Relaxed surfaces of Zr3GaO (Cmcm)

Miller indices refer to the conventional cell with roughly a = 3.5 Å, b = 11.2 Å, c = 8.8 Å. A slab's termination, or an adsorbate's site, needn't be the most stable one. Unless it was free, the lattice is the bulk crystal's, which may come from another functional.

A (130) slab with S added as an adsorbate (Ga8O8SZr24), relaxed in r2SCAN with the first 20 atoms held:
41
Lattice="7.6483 0 0 0 8.7114 0 0 0 23.858" pbc="T T F"
Ga 2.061 6.534 6.165
Zr 7.454 4.813 6.66
Zr 4.781 6.534 6.688
Zr 7.454 8.254 6.66
O 5.225 0.002 6.848
O 5.225 4.354 6.848
Ga 0.768 2.178 6.986
Zr 3.016 0.464 7.231
Zr 3.016 3.892 7.231
Zr 5.655 2.178 7.372
Ga 7.29 6.534 8.772
Zr 2.445 6.534 9.001
Zr 5.133 4.769 9.198
Zr 5.133 8.298 9.198
O 2.871 0.023 9.439
O 2.871 4.333 9.439
Zr 0.629 0.49 9.541
Zr 0.629 3.866 9.541
Zr 3.367 2.178 9.889
Ga 6.128 2.178 10.029
Ga 4.925 6.533 11.33
Zr 0.036 6.534 11.466
Zr 2.773 4.847 11.794
Zr 2.774 8.22 11.794
O 0.524 4.377 11.91
O 0.524 8.69 11.909
Zr 5.912 0.406 12.16
Zr 5.912 3.95 12.16
Zr 0.963 2.178 12.299
Ga 3.759 2.178 12.62
Zr 5.388 6.534 13.981
Zr 0.399 4.789 14.116
Zr 0.399 8.279 14.116
Ga 2.622 6.534 14.357
O 5.86 4.394 14.467
O 5.86 8.674 14.467
Zr 6.207 2.178 14.743
Zr 3.577 0.461 14.785
Zr 3.577 3.895 14.785
Ga 1.269 2.178 15.072
S 4.434 2.179 16.529

A (130) slab with S added as an adsorbate (Ga8O8SZr24), relaxed in r2SCAN with the first 20 atoms held:
41
Lattice="7.6483 0 0 0 8.7114 0 0 0 23.858" pbc="T T F"
Ga 2.061 6.534 6.165
Zr 7.454 4.813 6.66
Zr 4.781 6.534 6.688
Zr 7.454 8.254 6.66
O 5.225 0.002 6.848
O 5.225 4.354 6.848
Ga 0.768 2.178 6.986
Zr 3.016 0.464 7.231
Zr 3.016 3.892 7.231
Zr 5.655 2.178 7.372
Ga 7.29 6.534 8.772
Zr 2.445 6.534 9.001
Zr 5.133 4.769 9.198
Zr 5.133 8.298 9.198
O 2.871 0.023 9.439
O 2.871 4.333 9.439
Zr 0.629 0.49 9.541
Zr 0.629 3.866 9.541
Zr 3.367 2.178 9.889
Ga 6.128 2.178 10.029
Ga 4.959 6.534 11.366
Zr 0.07 6.534 11.5
Zr 2.789 4.827 11.787
Zr 2.789 8.241 11.787
O 0.552 4.376 11.941
O 0.552 8.691 11.941
Zr 5.947 0.408 12.159
Zr 5.947 3.947 12.159
Zr 0.974 2.178 12.345
Ga 3.779 2.178 12.569
Zr 5.467 6.534 14.071
Zr 0.462 4.834 14.233
Ga 2.726 6.534 14.226
Zr 0.462 8.234 14.233
O 5.791 0.101 14.451
O 5.791 4.255 14.452
Zr 3.618 0.455 14.675
Zr 6.313 2.178 14.658
Zr 3.618 3.901 14.675
Ga 1.398 2.178 15.157
S 7.225 6.534 15.913

A (130) slab with Zr6O2 beyond the crystal's formula (Ga18O20Zr60), relaxed in r2SCAN:
98
Lattice="8.7114 0 0 0 15.2965 0 0 0 26.4016" pbc="T T F"
Ga 6.534 13.233 7.374
Zr 6.534 10.522 7.857
Zr 4.844 0.248 7.951
Zr 8.223 0.248 7.951
Zr 6.534 2.918 8.02
Zr 4.829 7.881 8.016
Zr 8.238 7.881 8.016
O 0.017 2.438 8.106
O 4.339 2.438 8.106
O 0.007 10.06 8.088
O 4.349 10.06 8.088
Ga 2.178 6.913 8.211
Ga 2.178 14.522 8.274
Zr 0.451 12.275 8.439
Zr 3.905 12.275 8.439
Zr 0.593 4.589 8.546
Zr 3.762 4.589 8.546
Zr 2.178 9.643 8.603
Zr 2.178 1.972 8.654
Ga 6.534 0.352 10.102
Zr 6.534 5.224 10.07
Ga 6.534 7.961 10.114
Zr 6.534 12.863 10.19
Zr 4.777 10.152 10.421
Zr 8.29 10.152 10.421
Zr 4.788 2.522 10.481
Zr 8.279 2.522 10.481
O 0.019 12.43 10.633
O 4.337 12.43 10.633
O 0.031 4.794 10.688
O 4.324 4.794 10.688
Zr 0.488 7.039 10.789
Zr 3.867 7.039 10.789
Zr 0.48 14.688 10.796
Zr 3.876 14.688 10.796
Zr 2.178 11.949 11.062
Zr 2.178 4.263 11.156
Ga 2.178 1.519 11.34
Ga 2.178 9.197 11.294
Ga 6.534 2.675 12.642
Ga 6.534 10.318 12.556
Zr 6.534 7.557 12.824
Zr 6.534 15.209 12.824
Zr 4.812 4.887 12.92
Zr 8.255 4.887 12.92
Zr 4.798 12.524 12.907
Zr 8.269 12.524 12.907
O 0 7.132 13.201
O 4.356 7.132 13.201
O 0 14.78 13.201
O 4.356 14.78 13.201
Zr 0.443 1.739 13.495
Zr 3.913 1.739 13.495
Zr 0.456 9.376 13.481
Zr 3.9 9.376 13.481
Zr 2.178 6.706 13.578
Zr 2.178 14.351 13.577
Ga 2.178 3.945 13.846
Ga 2.178 11.588 13.76
Ga 6.534 5.066 15.107
Ga 6.534 12.745 15.062
Zr 6.534 10 15.245
Zr 6.534 2.314 15.339
Zr 4.844 7.224 15.613
Zr 8.223 7.224 15.613
Zr 4.836 14.871 15.606
Zr 8.231 14.871 15.606
O 4.387 9.469 15.714
O 8.68 9.469 15.714
O 4.374 1.833 15.769
O 8.693 1.833 15.769
Zr 0.432 11.741 15.921
Zr 3.924 11.741 15.921
Zr 0.421 4.111 15.981
Zr 3.935 4.111 15.981
Zr 2.178 1.401 16.212
Ga 2.178 6.302 16.288
Zr 2.178 9.04 16.332
Ga 2.178 13.911 16.3
Zr 6.534 12.291 17.747
Zr 6.534 4.62 17.799
Zr 4.949 9.674 17.855
Zr 8.118 9.674 17.855
Zr 4.807 1.988 17.963
Zr 8.26 1.988 17.963
Ga 6.534 15.037 18.128
Ga 6.534 7.35 18.191
O 4.362 4.203 18.313
O 8.705 4.203 18.313
O 4.373 11.825 18.296
O 8.694 11.825 18.296
Zr 0.473 6.382 18.385
Zr 3.883 6.382 18.385
Zr 2.178 11.345 18.382
Zr 2.178 3.741 18.545
Zr 0.489 14.016 18.45
Zr 3.867 14.016 18.45
Ga 2.178 1.03 19.027

A (130) slab with GaZrO beyond the crystal's formula (Ga20O20Zr58), relaxed in r2SCAN:
98
Lattice="8.7114 0 0 0 15.2965 0 0 0 26.4016" pbc="T T F"
Ga 6.534 5.727 7.423
Ga 6.534 13.453 7.599
Zr 6.534 2.979 7.887
Zr 4.783 0.29 7.952
Zr 8.284 0.29 7.952
Zr 4.791 8.004 7.987
Zr 8.276 8.004 7.987
O 0.007 2.497 8.091
O 4.348 2.497 8.091
Ga 2.178 6.92 8.229
O 0.16 10.079 8.163
O 4.196 10.079 8.163
Ga 2.178 14.492 8.285
Zr 0.477 4.679 8.474
Zr 3.879 4.679 8.474
Zr 0.391 12.258 8.452
Zr 3.964 12.258 8.452
Zr 2.178 2.03 8.652
Zr 2.178 9.649 8.727
Ga 6.534 0.296 10.072
Ga 6.534 7.928 10.119
Zr 6.534 5.165 10.249
Zr 6.534 12.857 10.31
Zr 4.789 2.493 10.431
Zr 8.278 2.493 10.431
Zr 4.82 10.129 10.378
Zr 8.247 10.129 10.378
O 0.016 12.433 10.642
O 4.34 12.433 10.642
O 0.029 4.788 10.659
O 4.327 4.788 10.659
Zr 0.497 7.048 10.795
Zr 3.859 7.048 10.795
Zr 0.496 14.689 10.806
Zr 3.86 14.689 10.806
Zr 2.178 4.286 11.11
Zr 2.178 11.923 11.075
Ga 2.178 1.548 11.33
Ga 2.178 9.192 11.365
Ga 6.534 2.687 12.596
Ga 6.534 10.342 12.569
Zr 6.534 7.554 12.832
Zr 6.534 15.214 12.812
Zr 4.782 4.881 12.921
Zr 8.285 4.881 12.921
Zr 4.784 12.524 12.922
Zr 8.283 12.524 12.922
O 0 7.132 13.201
O 4.356 7.132 13.201
O 0 14.78 13.201
O 4.356 14.78 13.201
Zr 0.429 1.739 13.479
Zr 3.927 1.739 13.479
Zr 0.427 9.382 13.481
Zr 3.929 9.382 13.481
Zr 2.178 6.709 13.57
Zr 2.178 14.346 13.59
Ga 2.178 3.921 13.833
Ga 2.178 11.576 13.806
Ga 6.534 5.071 15.037
Ga 6.534 12.715 15.071
Zr 6.534 2.34 15.326
Zr 6.534 9.978 15.292
Zr 4.852 7.215 15.606
Zr 8.215 7.215 15.606
Zr 4.851 14.871 15.596
Zr 8.216 14.871 15.596
O 4.385 9.475 15.743
O 8.682 9.475 15.743
O 4.372 1.83 15.76
O 8.695 1.83 15.76
Zr 0.464 4.134 16.023
Zr 3.892 4.134 16.023
Zr 0.434 11.77 15.97
Zr 3.922 11.77 15.97
Zr 2.178 1.406 16.092
Zr 2.178 9.098 16.153
Ga 2.178 6.335 16.283
Ga 2.178 13.967 16.33
Zr 6.534 4.614 17.674
Zr 6.534 12.233 17.75
Zr 4.747 2.005 17.95
Zr 8.32 2.005 17.95
Zr 4.832 9.584 17.928
Zr 8.235 9.584 17.928
Ga 6.534 15.068 18.116
O 4.516 4.184 18.238
O 8.551 4.184 18.238
Ga 6.534 7.343 18.173
O 4.363 11.766 18.311
O 8.704 11.766 18.311
Zr 0.436 6.259 18.415
Zr 3.92 6.259 18.415
Zr 0.428 13.973 18.449
Zr 3.928 13.973 18.449
Zr 2.178 11.284 18.515
Ga 2.178 0.81 18.803
Ga 2.178 8.536 18.978

A (130) slab with Ga2Zr6 beyond the crystal's formula (Ga20O18Zr60), relaxed in r2SCAN:
98
Lattice="8.7114 0 0 0 15.2965 0 0 0 26.4016" pbc="T T F"
Ga 6.477 5.535 7.37
Ga 6.518 13.185 7.39
Zr 8.243 7.678 7.801
Zr 4.841 0.188 7.946
Zr 6.535 2.837 7.903
Zr 8.239 0.174 7.955
Zr 4.784 7.85 7.959
Zr 6.605 10.44 7.991
O 0.005 2.401 8.096
O 4.349 2.409 8.097
O 4.34 10.055 8.114
Ga 2.183 6.852 8.303
Ga 2.217 14.52 8.31
Zr 0.434 4.618 8.449
Zr 3.966 12.243 8.434
Zr 0.454 12.332 8.427
Zr 3.904 4.616 8.454
Zr 2.177 1.979 8.635
Zr 2.141 9.637 8.685
Ga 6.587 8.047 10.016
Ga 6.534 0.348 10.098
Zr 6.535 5.247 10.196
Zr 6.541 12.852 10.214
Zr 4.779 2.513 10.447
Zr 8.291 2.513 10.446
Zr 4.757 10.149 10.451
Zr 8.32 10.212 10.522
O 0.02 4.779 10.646
O 4.335 4.777 10.642
O 0.021 12.442 10.674
O 4.336 12.424 10.654
Zr 0.487 7.042 10.794
Zr 3.885 7.03 10.823
Zr 0.486 14.678 10.795
Zr 3.881 14.678 10.793
Zr 2.177 4.303 11.079
Zr 2.171 11.939 11.057
Ga 2.186 1.539 11.312
Ga 2.187 9.172 11.358
Ga 6.536 2.69 12.612
Ga 6.517 10.344 12.623
Zr 6.539 7.564 12.791
Zr 6.53 15.213 12.821
Zr 4.79 4.889 12.911
Zr 8.296 4.885 12.915
Zr 4.788 12.534 12.927
Zr 8.269 12.546 12.942
O 0 7.132 13.201
O 4.356 7.132 13.201
O 0 14.78 13.201
O 4.356 14.78 13.201
Zr 0.443 1.718 13.46
Zr 3.923 1.729 13.475
Zr 0.415 9.378 13.486
Zr 3.922 9.374 13.49
Zr 2.173 6.699 13.611
Zr 2.182 14.347 13.581
Ga 2.194 3.92 13.779
Ga 2.176 11.573 13.789
Ga 6.524 5.091 15.044
Ga 6.525 12.724 15.09
Zr 6.54 2.324 15.345
Zr 6.534 9.96 15.322
Zr 4.826 7.233 15.578
Zr 8.225 7.221 15.607
Zr 4.831 14.881 15.609
Zr 8.225 14.881 15.607
O 4.375 1.839 15.747
O 8.69 1.822 15.727
O 4.377 9.486 15.76
O 8.691 9.484 15.755
Zr 0.391 4.051 15.879
Zr 3.954 4.114 15.951
Zr 0.42 11.75 15.956
Zr 3.932 11.75 15.954
Zr 2.171 1.411 16.187
Zr 2.176 9.016 16.206
Ga 2.178 13.915 16.304
Ga 2.124 6.217 16.385
Zr 6.57 4.626 17.716
Zr 6.534 12.284 17.767
Zr 4.808 9.647 17.948
Zr 8.258 1.931 17.975
Zr 4.745 2.02 17.968
Zr 8.277 9.646 17.952
Ga 6.529 7.411 18.099
Ga 6.494 15.04 18.092
O 4.371 4.208 18.288
O 4.363 11.854 18.305
O 8.706 11.862 18.305
Zr 2.107 3.823 18.411
Zr 3.927 6.413 18.442
Zr 0.472 14.089 18.447
Zr 2.176 11.426 18.498
Zr 3.87 14.075 18.455
Zr 0.468 6.585 18.6
Ga 2.194 1.078 19.012
Ga 2.235 8.728 19.032

A (130) slab with Zr4O2 beyond the crystal's formula (Ga18O20Zr58), relaxed in r2SCAN:
96
Lattice="7.6483 0 0 0 17.4228 0 0 0 26.4016" pbc="T T F"
Ga 2.132 6.542 7.379
Zr 4.82 6.539 7.897
Zr 7.513 4.876 7.957
Zr 7.515 8.206 7.962
Zr 7.267 13.462 8.03
Zr 7.261 17.023 8.024
O 5.259 4.403 8.098
O 5.26 8.672 8.117
O 5.27 0.252 8.152
Ga 0.806 2.171 8.243
Ga 0.806 10.898 8.246
O 5.272 12.816 8.173
Zr 3.119 0.521 8.487
Zr 3.036 3.915 8.453
Zr 3.04 9.165 8.477
Zr 3.123 12.536 8.513
Zr 5.704 2.312 8.682
Zr 5.71 10.759 8.707
Ga 7.324 6.541 10.124
Ga 7.366 15.241 10.074
Zr 2.441 6.54 10.207
Zr 2.436 15.237 10.204
Zr 5.18 13.507 10.375
Zr 5.172 16.974 10.364
Zr 5.143 4.805 10.47
Zr 5.149 8.272 10.481
O 2.87 0.009 10.622
O 2.876 13.05 10.65
O 2.878 4.332 10.656
O 2.885 8.745 10.681
Zr 0.633 0.487 10.754
Zr 0.619 3.878 10.801
Zr 0.63 9.197 10.809
Zr 0.64 12.573 10.767
Zr 3.387 2.176 11.072
Zr 3.406 10.894 11.127
Ga 6.133 2.177 11.344
Ga 6.144 10.889 11.371
Ga 4.961 15.244 12.542
Ga 4.954 6.536 12.631
Zr 0.09 6.538 12.832
Zr 0.091 15.239 12.814
Zr 2.762 4.785 12.919
Zr 2.76 8.289 12.945
Zr 2.76 13.497 12.902
Zr 2.759 16.987 12.874
O 0.517 4.356 13.201
O 0.527 8.717 13.216
O 0.517 13.067 13.201
O 0.506 17.417 13.186
Zr 5.921 0.422 13.457
Zr 5.92 3.926 13.483
Zr 5.923 9.147 13.527
Zr 5.922 12.637 13.5
Zr 0.943 2.173 13.57
Zr 0.942 10.895 13.587
Ga 3.727 2.175 13.77
Ga 3.721 10.89 13.86
Ga 2.538 15.245 15.03
Ga 2.549 6.535 15.058
Zr 5.295 6.535 15.33
Zr 5.276 15.241 15.274
Zr 0.414 4.834 15.601
Zr 0.4 8.225 15.648
Zr 0.393 13.561 15.635
Zr 0.404 16.937 15.592
O 5.804 4.38 15.745
O 5.796 17.389 15.721
O 5.812 8.703 15.779
O 5.806 13.084 15.752
Zr 3.533 0.44 15.92
Zr 3.539 3.906 15.931
Zr 3.51 9.16 16.038
Zr 3.502 12.627 16.026
Zr 6.24 2.172 16.194
Zr 6.245 10.897 16.197
Ga 1.358 2.171 16.278
Ga 1.316 10.893 16.327
Zr 2.978 6.399 17.72
Zr 2.971 15.375 17.695
Zr 5.646 4.797 17.949
Zr 5.562 8.19 17.914
Zr 5.559 13.598 17.889
Zr 5.642 16.969 17.925
Ga 0.227 6.54 18.159
O 3.412 8.459 18.25
O 3.41 13.318 18.228
Ga 0.227 15.236 18.155
O 3.422 0.039 18.285
O 3.423 4.309 18.303
Zr 1.167 0.505 18.44
Zr 1.169 3.836 18.444
Zr 1.421 9.111 18.378
Zr 1.415 12.672 18.371
Zr 3.861 2.173 18.504
Ga 6.55 2.169 19.022

A (130) slab with Zr4O2 beyond the crystal's formula (Ga18O20Zr58), relaxed in r2SCAN:
96
Lattice="8.7114 0 0 0 15.2965 0 0 0 26.4016" pbc="T T F"
Ga 6.534 13.358 7.438
Zr 6.534 10.608 7.884
Zr 4.779 0.337 7.978
Zr 8.288 0.337 7.978
Zr 4.85 7.929 8.03
Zr 8.217 7.929 8.03
O 0.159 2.4 8.135
O 4.196 2.4 8.135
O 0.008 10.103 8.11
O 4.348 10.103 8.11
Ga 2.178 6.856 8.242
Ga 2.178 14.537 8.23
Zr 0.475 4.557 8.489
Zr 3.88 4.557 8.489
Zr 0.478 12.297 8.487
Zr 3.878 12.297 8.487
Zr 2.178 9.637 8.632
Zr 2.178 1.979 8.738
Ga 6.534 0.262 10.109
Ga 6.534 7.969 10.142
Zr 6.534 5.258 10.17
Zr 6.534 12.8 10.258
Zr 4.832 2.479 10.364
Zr 8.236 2.479 10.364
Zr 4.781 10.148 10.441
Zr 8.286 10.148 10.441
O 0.019 4.787 10.646
O 4.337 4.787 10.646
O 0.03 12.429 10.668
O 4.325 12.429 10.668
Zr 0.485 7.03 10.77
Zr 3.871 7.03 10.77
Zr 0.491 14.686 10.8
Zr 3.865 14.686 10.8
Zr 2.178 4.249 11.087
Zr 2.178 11.926 11.125
Ga 2.178 9.179 11.328
Ga 2.178 1.525 11.376
Ga 6.534 2.682 12.56
Ga 6.534 10.327 12.598
Zr 6.534 7.555 12.841
Zr 6.534 15.2 12.825
Zr 4.799 4.886 12.892
Zr 8.268 4.886 12.892
Zr 4.776 12.524 12.927
Zr 8.291 12.524 12.927
O 0 7.132 13.201
O 4.356 7.132 13.201
O 0 14.78 13.201
O 4.356 14.78 13.201
Zr 0.42 1.74 13.475
Zr 3.936 1.74 13.475
Zr 0.444 9.377 13.51
Zr 3.912 9.377 13.51
Zr 2.178 6.708 13.561
Zr 2.178 14.36 13.576
Ga 2.178 3.937 13.803
Ga 2.178 11.581 13.842
Ga 6.534 12.739 15.025
Ga 6.534 5.085 15.074
Zr 6.534 2.337 15.276
Zr 6.534 10.015 15.315
Zr 4.84 7.233 15.632
Zr 8.227 7.233 15.632
Zr 4.847 14.874 15.602
Zr 8.22 14.874 15.602
O 4.386 1.834 15.733
O 8.681 1.834 15.733
O 4.374 9.476 15.756
O 8.693 9.476 15.756
Zr 0.425 4.115 15.961
Zr 3.931 4.115 15.961
Zr 0.476 11.784 16.038
Zr 3.88 11.784 16.038
Zr 2.178 1.463 16.143
Zr 2.178 9.005 16.231
Ga 2.178 6.294 16.259
Ga 2.178 14.001 16.293
Zr 6.534 12.284 17.663
Zr 6.534 4.627 17.77
Zr 4.833 1.967 17.915
Zr 8.234 1.967 17.915
Zr 4.831 9.706 17.912
Zr 8.236 9.706 17.912
Ga 6.534 7.407 18.16
Ga 6.534 15.023 18.172
O 4.363 4.16 18.292
O 8.704 4.16 18.292
O 4.515 11.863 18.266
O 8.552 11.863 18.266
Zr 0.494 6.334 18.372
Zr 3.862 6.334 18.372
Zr 0.424 13.927 18.423
Zr 3.932 13.927 18.423
Zr 2.178 3.656 18.518
Ga 2.178 0.906 18.963

A (130) slab with Ga2 beyond the crystal's formula (Ga18O16Zr48), relaxed in r2SCAN:
82
Lattice="8.7114 0 0 0 15.2965 0 0 0 26.4908" pbc="T T F"
Ga 2.178 11.504 7.96
Ga 6.534 10.399 8.71
Ga 6.534 2.676 8.763
Zr 4.821 4.95 9.207
Zr 8.246 4.95 9.207
Zr 6.534 7.641 9.177
Zr 4.698 12.56 9.156
Zr 8.369 12.56 9.156
Zr 6.534 15.228 9.29
O 4.362 7.193 9.361
O 8.705 7.193 9.361
O 0.001 14.811 9.449
O 4.355 14.811 9.449
Ga 2.178 3.985 9.539
Zr 0.489 9.431 9.669
Zr 3.866 9.431 9.669
Zr 0.476 1.717 9.811
Zr 3.88 1.717 9.811
Zr 2.178 6.763 9.862
Zr 2.178 14.348 9.94
Ga 2.178 11.557 10.353
Ga 6.534 5.084 11.329
Ga 6.534 12.733 11.284
Zr 6.534 9.947 11.493
Zr 6.534 2.288 11.59
Zr 4.774 7.253 11.693
Zr 8.293 7.253 11.693
Zr 4.778 14.894 11.794
Zr 8.289 14.894 11.794
O 0.001 9.511 11.91
O 4.355 9.511 11.91
O 0.025 1.872 12.019
O 4.33 1.872 12.019
Zr 0.489 4.133 12.087
Zr 3.867 4.133 12.087
Zr 0.362 11.819 12.299
Zr 3.994 11.819 12.299
Zr 2.178 9.101 12.35
Zr 2.178 1.393 12.471
Ga 2.178 6.303 12.535
Ga 2.178 13.933 12.659
Ga 6.534 7.462 13.832
Zr 6.534 4.705 14.02
Ga 6.534 15.091 13.956
Zr 6.534 12.294 14.141
Zr 4.718 9.576 14.192
Zr 8.349 9.576 14.192
Zr 4.844 1.966 14.404
Zr 8.223 1.966 14.404
O 4.381 4.226 14.471
O 8.686 4.226 14.471
O -0.001 11.883 14.581
O 4.356 11.883 14.581
Zr 0.422 6.5 14.696
Zr 3.934 6.5 14.696
Zr 0.418 14.142 14.798
Zr 3.937 14.142 14.798
Zr 2.178 3.81 14.9
Zr 2.178 11.447 14.998
Ga 2.178 1.014 15.161
Ga 2.178 8.661 15.207
Ga 6.534 9.837 16.138
Zr 6.534 7.047 16.551
Zr 6.534 14.632 16.629
Zr 4.832 4.381 16.68
Zr 8.235 4.381 16.68
Zr 4.845 11.964 16.822
Zr 8.222 11.964 16.822
Ga 6.534 2.113 16.952
O 4.357 6.584 17.042
O 8.71 6.584 17.042
O 0.007 14.202 17.13
O 4.349 14.202 17.13
Zr 2.178 6.167 17.201
Zr 0.465 1.148 17.284
Zr 3.891 1.148 17.284
Zr 0.342 8.834 17.335
Zr 4.013 8.834 17.335
Zr 2.178 13.754 17.314
Ga 2.178 3.422 17.728
Ga 2.178 10.996 17.781
Ga 6.534 9.891 18.531

A (130) slab with Zr6O2 beyond the crystal's formula (Ga8O10Zr30), relaxed in r2SCAN:
48
Lattice="7.6483 0 0 0 8.7114 0 0 0 26.0078" pbc="T T F"
Zr 2.613 4.835 7.806
Zr 7.616 6.534 7.78
Zr 2.613 8.232 7.806
O 0.456 0.017 7.901
O 0.456 4.338 7.901
Ga 3.624 2.178 8.024
Zr 5.95 0.594 8.33
Zr 5.95 3.762 8.33
Zr 0.914 2.178 8.421
Zr 5.31 6.534 9.843
Ga 2.56 6.534 9.91
Zr 0.37 4.788 10.264
Zr 0.37 8.279 10.264
O 5.739 0.026 10.468
O 5.739 4.33 10.468
Zr 3.495 0.487 10.59
Zr 3.495 3.869 10.59
Zr 6.266 2.178 10.93
Ga 1.362 2.178 11.121
Ga 0.238 6.534 12.402
Zr 2.988 6.534 12.622
Zr 5.662 4.812 12.707
Zr 5.662 8.255 12.707
O 3.411 0 13.004
O 3.411 4.356 13.004
Zr 1.159 0.456 13.3
Zr 1.159 3.899 13.3
Zr 3.833 2.178 13.386
Ga 6.583 2.178 13.606
Ga 5.46 6.534 14.886
Zr 0.555 6.534 15.078
Zr 3.326 4.842 15.418
Zr 3.326 8.225 15.418
O 1.082 4.381 15.54
O 1.082 8.686 15.54
Zr 6.452 0.433 15.744
Zr 6.452 3.923 15.744
Ga 4.262 2.178 16.098
Zr 1.511 2.178 16.164
Zr 5.908 6.534 17.587
Zr 0.872 4.95 17.678
Zr 0.872 8.117 17.678
Ga 3.197 6.534 17.983
O 6.365 4.373 18.107
O 6.365 8.694 18.107
Zr 4.208 0.48 18.202
Zr 6.853 2.178 18.228
Zr 4.208 3.876 18.202
